Relaxed crystal structures

TlTaSe3 (C2221), relaxed in r2SCAN+rVV10:
{"group": "C222_1", "cell": {"a": 7.117, "b": 12.391, "c": 6.034}, "sites": [["Tl", "4b", 0, 0.3244, 0.25], ["Ta", "4a", 0.0483, 0, 0], ["Se", "4b", 0, 0.8346, 0.25], ["Se", "8c", 0.255, 0.0835, 0.2736]]}
